Relaxed structures: Fm-3m K2PtCl6(111) on Fd-3m Si(111)

1 cell of K2PtCl6(111) on 3 of Si(111), with [10-1] along [1-21]; the film is strained by −2.6% and −2.6% in the plane and +2.1% along its normal. The learned potential PET-MAD placed the film on the substrate, for up to three pairs of terminations. DFT then relaxed up to 6 Å on each side of the interface, with the rest of the substrate held and the rest of the film rigid, and the same atoms of each slab alone.

The interface (24 Cl, 3 H, 8 K, 4 Pt and 48 Si atoms), relaxed in r2SCAN+rVV10:
87
Lattice="0 6.6516 0 -5.7604 -3.3258 0 0 0 60.48" pbc="T T F"
H -3.829 0.006 6.775
H -5.749 3.332 6.775
H -1.909 3.332 6.775
Si -3.832 0.004 8.269
Si -5.752 3.33 8.269
Si -1.911 3.33 8.269
Si -5.753 1.111 9.025
Si -1.913 1.111 9.025
Si -3.833 4.437 9.025
Si -5.751 1.112 11.374
Si -1.911 1.112 11.374
Si -3.831 4.438 11.374
Si -5.751 -1.106 12.154
Si -3.831 2.22 12.154
Si -1.911 5.546 12.154
Si -1.92 -1.109 14.5
Si -3.84 2.217 14.5
Si 0 2.217 14.5
Si -3.84 0 15.284
Si 0 0 15.284
Si -1.92 3.326 15.284
Si -3.84 0 17.636
Si 0 0 17.636
Si -1.92 3.326 17.636
Si -3.84 -2.217 18.42
Si -1.92 1.109 18.42
Si 0 4.434 18.42
Si -3.84 -2.217 20.772
Si -1.92 1.109 20.772
Si 0 4.434 20.772
Si -1.92 -1.109 21.555
Si -3.84 2.217 21.555
Si 0 2.217 21.555
Si -1.92 -1.109 23.907
Si -3.84 2.217 23.907
Si 0 2.217 23.907
Si -3.84 0 24.691
Si 0 0 24.691
Si -1.92 3.326 24.691
Si -0.018 0.007 27.042
Si -1.924 3.295 27.048
Si -3.83 0.017 27.051
Si -3.839 -2.216 27.769
Si -0.017 4.439 27.793
Si -1.918 1.095 27.928
Si -5.752 1.155 30.138
Si -3.878 4.379 30.102
Si -1.982 1.142 30.346
Si -5.727 -1.065 30.876
Si -1.978 5.493 30.911
Si -3.908 2.254 31.051
Cl -5.207 -0.832 32.916
Cl -1.986 4.892 33.059
Cl -2.225 1.411 33.925
K -5.074 2.524 34.218
Pt -2.941 -0.498 34.979
Cl -3.743 4.294 36.089
Cl -4.029 0.748 36.553
Cl -0.94 5.915 36.698
K -1.071 2.499 36.862
K -2.882 -0.747 39.458
Cl -0.002 0.964 39.525
Cl -2.839 2.552 39.524
Cl -0.043 4.218 39.521
Pt -0.961 2.58 40.888
Cl -4.84 -0.724 42.249
Cl -1.873 0.939 42.252
K -4.8 2.58 42.322
Cl -1.924 4.194 42.252
Cl -3.842 0.964 45.219
K -0.962 2.579 45.152
Cl -3.883 4.218 45.215
Cl -0.918 5.878 45.218
Pt -4.801 2.58 46.582
Cl -5.714 0.939 47.946
Cl -0.003 0.868 47.945
Cl -2.919 2.602 47.943
K -2.88 -0.746 48.016
K -4.803 2.576 50.824
Cl -4.753 -0.769 50.918
Cl -1.958 0.88 50.915
Cl -1.932 4.289 50.92
Pt -2.881 -0.748 52.305
K -0.958 2.582 53.487
Cl -3.838 0.887 53.654
Cl -3.812 4.262 53.661
Cl -0.985 5.92 53.654

The strained slab of Fm-3m K2PtCl6(111) alone (24 Cl, 8 K and 4 Pt atoms), relaxed in r2SCAN+rVV10:
36
Lattice="0 6.6516 0 -5.7604 -3.3258 0 0 0 33.6" pbc="T T F"
Cl -2.038 4.351 6.851
Cl -4.885 -0.7 7.015
Cl -2.058 0.969 7.021
K -4.879 2.588 7.109
Pt -2.957 -0.743 8.302
Cl -3.842 4.218 9.633
Cl -1.053 5.865 9.641
Cl -3.877 0.811 9.774
K -1.016 2.541 9.804
K -2.938 -0.752 12.579
Cl -0.058 0.959 12.646
Cl -2.895 2.547 12.645
Cl -0.099 4.214 12.642
Pt -1.017 2.575 14.009
Cl -4.896 -0.729 15.37
Cl -1.929 0.934 15.372
K -4.857 2.575 15.443
Cl -1.98 4.189 15.372
Cl -3.898 0.959 18.34
K -1.018 2.574 18.273
Cl -3.939 4.214 18.336
Cl -0.975 5.873 18.339
Pt -4.857 2.575 19.703
K -2.936 -0.751 21.136
Cl -0.06 0.863 21.066
Cl -2.976 2.597 21.064
Cl -0.009 4.26 21.066
K -4.859 2.572 23.944
Cl -4.81 -0.774 24.039
Cl -2.015 0.875 24.036
Cl -1.988 4.284 24.04
Pt -2.937 -0.753 25.425
K -1.014 2.578 26.608
Cl -3.894 0.882 26.774
Cl -3.868 4.257 26.782
Cl -1.041 5.915 26.774
